Relaxed surfaces of PtSi2 (Pa-3)

Miller indices refer to the conventional cell with roughly a = 5.8 Å. A slab's termination, or an adsorbate's site, needn't be the most stable one. Unless it was free, the lattice is the bulk crystal's, which may come from another functional.

A (100) slab with H added as an adsorbate (1 H, 8 Pt and 16 Si atoms), relaxed in RPBE with the first 16 atoms held:
25
Lattice="5.9382 0 0 0 5.9382 0 0 0 24.5191" pbc="T T F"
Pt 2.959 0.146 6.726
Pt 0.01 3.115 6.726
Si 2.246 2.383 6.821
Si 0.723 5.352 6.821
Si 5.085 0.992 7.335
Si 3.822 3.961 7.335
Si 2.276 0.515 9.029
Si 0.694 3.484 9.029
Pt 2.977 2.802 9.439
Pt 5.931 5.771 9.439
Si 5.25 2.069 10.304
Si 3.658 5.038 10.304
Si 2.28 2.069 11.715
Si 0.689 5.038 11.715
Pt 0.008 2.802 12.58
Pt 2.961 5.771 12.58
Si 5.236 0.506 13.017
Si 3.707 3.487 12.996
Si 1.506 4.047 14.26
Si 3.085 0.818 14.944
Pt 0.687 0.201 15.028
Si 5.771 2.442 15.104
Pt 3.55 3.188 15.373
Si 4.616 5.301 16.061
H 4.743 5.481 17.555

A (100) slab with H added as an adsorbate (1 H, 8 Pt and 16 Si atoms), relaxed in RPBE with the first 16 atoms held:
25
Lattice="5.9382 0 0 0 5.9382 0 0 0 24.5191" pbc="T T F"
Pt 2.959 0.146 6.726
Pt 0.01 3.115 6.726
Si 2.246 2.383 6.821
Si 0.723 5.352 6.821
Si 5.085 0.992 7.335
Si 3.822 3.961 7.335
Si 2.276 0.515 9.029
Si 0.694 3.484 9.029
Pt 2.977 2.802 9.439
Pt 5.931 5.771 9.439
Si 5.25 2.069 10.304
Si 3.658 5.038 10.304
Si 2.28 2.069 11.715
Si 0.689 5.038 11.715
Pt 0.008 2.802 12.58
Pt 2.961 5.771 12.58
Si 3.693 3.487 12.923
Si 5.29 0.505 13.034
Si 0.932 3.839 14.706
Si 2.352 0.955 14.929
Si 3.961 5.31 15.023
Si 5.288 2.247 15.107
Pt 3.11 3.136 15.227
Pt 0.223 0.051 15.436
H 1.563 0.269 16.444

A (100) slab (8 Pt and 16 Si atoms), relaxed in RPBE with the first 16 atoms held:
24
Lattice="5.9382 0 0 0 5.9382 0 0 0 24.5191" pbc="T T F"
Pt 2.959 0.146 6.726
Pt 0.01 3.115 6.726
Si 2.246 2.383 6.821
Si 0.723 5.352 6.821
Si 5.085 0.992 7.335
Si 3.822 3.961 7.335
Si 2.276 0.515 9.029
Si 0.694 3.484 9.029
Pt 2.977 2.802 9.439
Pt 5.931 5.771 9.439
Si 5.25 2.069 10.304
Si 3.658 5.038 10.304
Si 2.28 2.069 11.715
Si 0.689 5.038 11.715
Pt 0.008 2.802 12.58
Pt 2.961 5.771 12.58
Si 3.694 3.489 12.945
Si 5.236 0.517 12.988
Si 1.256 4.32 14.289
Si 2.431 1.119 14.751
Si 5.53 2.656 15.075
Pt 0.227 0.372 15.239
Pt 3.231 3.309 15.289
Si 3.977 5.526 15.489

A (100) slab with CO added as an adsorbate (1 C, 1 O, 8 Pt and 16 Si atoms), relaxed in RPBE with the first 16 atoms held:
26
Lattice="5.9382 0 0 0 5.9382 0 0 0 24.5191" pbc="T T F"
Pt 2.959 0.146 6.726
Pt 0.01 3.115 6.726
Si 2.246 2.383 6.821
Si 0.723 5.352 6.821
Si 5.085 0.992 7.335
Si 3.822 3.961 7.335
Si 2.276 0.515 9.029
Si 0.694 3.484 9.029
Pt 2.977 2.802 9.439
Pt 5.931 5.771 9.439
Si 5.25 2.069 10.304
Si 3.658 5.038 10.304
Si 2.28 2.069 11.715
Si 0.689 5.038 11.715
Pt 0.008 2.802 12.58
Pt 2.961 5.771 12.58
Si 5.233 0.517 12.955
Si 3.571 3.429 13.209
Si 0.931 3.925 14.73
Si 2.213 0.962 14.755
Si 5.23 2.363 15.072
Si 3.772 5.281 15.127
Pt 0.052 0.134 15.218
Pt 3.016 3.056 15.655
C 2.809 2.928 17.59
O 2.687 2.828 18.735

A (100) slab (8 Pt and 16 Si atoms), relaxed in RPBE with the first 16 atoms held:
24
Lattice="5.9382 0 0 0 5.9382 0 0 0 24.5191" pbc="T T F"
Pt 2.959 0.146 6.726
Pt 0.01 3.115 6.726
Si 2.246 2.383 6.821
Si 0.723 5.352 6.821
Si 5.085 0.992 7.335
Si 3.822 3.961 7.335
Si 2.276 0.515 9.029
Si 0.694 3.484 9.029
Pt 2.977 2.802 9.439
Pt 5.931 5.771 9.439
Si 5.25 2.069 10.304
Si 3.658 5.038 10.304
Si 2.28 2.069 11.715
Si 0.689 5.038 11.715
Pt 0.008 2.802 12.58
Pt 2.961 5.771 12.58
Si 5.246 0.514 12.993
Si 3.659 3.482 12.998
Si 2.12 0.97 14.706
Si 0.851 3.955 14.693
Si 5.207 2.376 15.187
Si 3.701 5.331 15.183
Pt 5.927 0.141 15.295
Pt 2.971 3.099 15.299
